Relaxed structures from a DFT study of a free-standing (111) film of 5 cation layers cut from polar orthorhombic (Pca21) Hf0.5Zr0.5O2; polar axis c, Hf and Zr in alternate planes, with 1 × (O²⁻ added on the positive face and O²⁻ taken off on the negative face) per 45 Å² cell

They can include metastable forms, forms that only their symmetry keeps from distorting, and reference structures, such as a clean host or a free molecule. Many lattices were held, and may come from another functional. Learned potentials proposed many of the starting structures, and made any amorphous part.

A film (10 Hf, 40 O and 10 Zr atoms), relaxed in r2SCAN+rVV10:
60
Lattice="7.1419 0 0 3.5415 6.3552 0 0 0 27.8" pbc="T T F"
O 5.159 5.119 7.007
O 6.234 0.334 7.051
O 8.486 4.181 7.356
O 3.672 2.709 7.494
Zr 3.326 5.014 7.942
Hf 6.638 4.771 8.2
Hf 5.208 1.479 8.266
Zr 1.822 2.325 8.252
O 6.752 2.743 8.576
O 3.451 0.363 8.732
O 2.421 3.695 9.498
O 4.873 4.912 9.52
O 6.157 0.057 9.569
O 1.581 1.426 10.236
O 4.557 2.13 10.291
O 7.247 4.674 10.536
Zr 3.475 0.454 10.906
Zr 5.343 3.764 11.134
Hf 7.173 0.246 11.256
Hf 8.804 3.394 11.305
O 6.969 2.303 11.842
O 3.264 4.622 11.796
O 5.507 5.811 12.07
O 5.108 0.312 12.213
O 2.755 2.031 12.48
O 8.05 4.12 13.244
O 5.154 3.396 13.272
O 7.285 0.36 13.623
Zr 7.001 2.463 13.944
Zr 8.918 5.76 14.001
Hf 5.225 5.378 14.095
Hf 3.555 2.251 14.259
O 3.347 0.178 14.418
O 3.365 4.325 14.79
O 5.447 1.452 15.039
O 1.561 2.289 15.197
O 6.326 4.042 15.395
O 4.675 6.063 16.131
O 8.694 5.478 16.241
O 3.628 2.298 16.632
Zr 3.431 4.503 16.844
Zr 1.719 1.399 17.042
Hf 5.234 1.042 17.083
Hf 7.069 4.31 17.173
O 6.924 2.217 17.348
O 6.883 6.354 17.795
O 8.97 3.639 18.018
O 5.042 4.042 18.065
O 10.24 6.141 18.216
O 1.758 1.391 19.321
O 4.924 1.455 19.261
O 7.018 4.457 19.444
Zr 3.379 0.083 19.82
Zr 5.21 3.433 19.984
Hf 8.683 3.366 20.024
Hf 6.936 0.342 20.075
O 4.987 5.564 20.616
O 8.871 5.583 20.678
O 6.95 2.328 20.793
O 3.375 3.172 20.766

A film (10 Hf, 40 O and 10 Zr atoms), relaxed in r2SCAN+rVV10:
60
Lattice="7.1419 0 0 3.5415 6.3552 0 0 0 27.3" pbc="T T F"
O 7.399 1.445 7.043
O 3.869 2.453 7.002
O 5.573 5.449 7.037
O 9.261 5.568 7.181
Zr 3.882 4.475 7.661
Hf 5.553 1.333 7.837
Zr 2.09 1.441 7.77
Hf 7.403 4.724 7.992
O 3.738 0.343 8.403
O 5.941 3.273 8.509
O 8.99 3.393 8.475
O 4.186 5.075 9.493
O 5.764 0.726 9.726
O 1.757 1.175 9.798
O 7.447 4.769 10.023
O 3.829 2.589 10.301
Zr 3.676 0.493 10.634
Hf 1.876 3.328 10.731
Zr 5.529 3.714 10.691
Hf 0.205 0.259 10.943
O 7.14 2.428 11.226
O 9.765 4.986 11.603
O 5.607 5.662 11.585
O 4.622 0.784 12.324
O 2.212 2.303 12.459
O 5.216 3.306 12.704
O 0.269 0.39 13.023
O 7.524 4.496 13.075
Zr 7.166 2.508 13.531
Zr 9.051 5.695 13.614
Hf 5.38 5.307 13.734
Hf 3.743 2.186 13.812
O 3.448 4.261 14.217
O 3.049 0.384 14.417
O 5.656 1.305 14.6
O 8.458 2.629 15.082
O 6.039 3.902 15.089
O 4.476 6.066 15.629
O 8.752 5.316 15.714
O 3.756 2.215 16.057
Zr 3.536 4.354 16.365
Zr 1.85 1.261 16.536
Hf 5.331 0.867 16.636
Hf 7.212 4.044 16.678
O 6.971 2.022 17.068
O 6.963 6.158 17.258
O 1.99 3.442 17.564
O 5.088 3.925 17.626
O 10.208 5.907 17.778
O 1.838 1.185 18.787
O 4.931 1.287 18.769
O 7.122 4.25 18.9
Zr 6.989 6.226 19.305
Zr 5.285 3.244 19.493
Hf 8.771 3.161 19.539
Hf 7.005 0.138 19.605
O 5.08 5.383 20.133
O 8.92 5.413 20.215
O 7.028 2.126 20.298
O 3.451 3.006 20.298
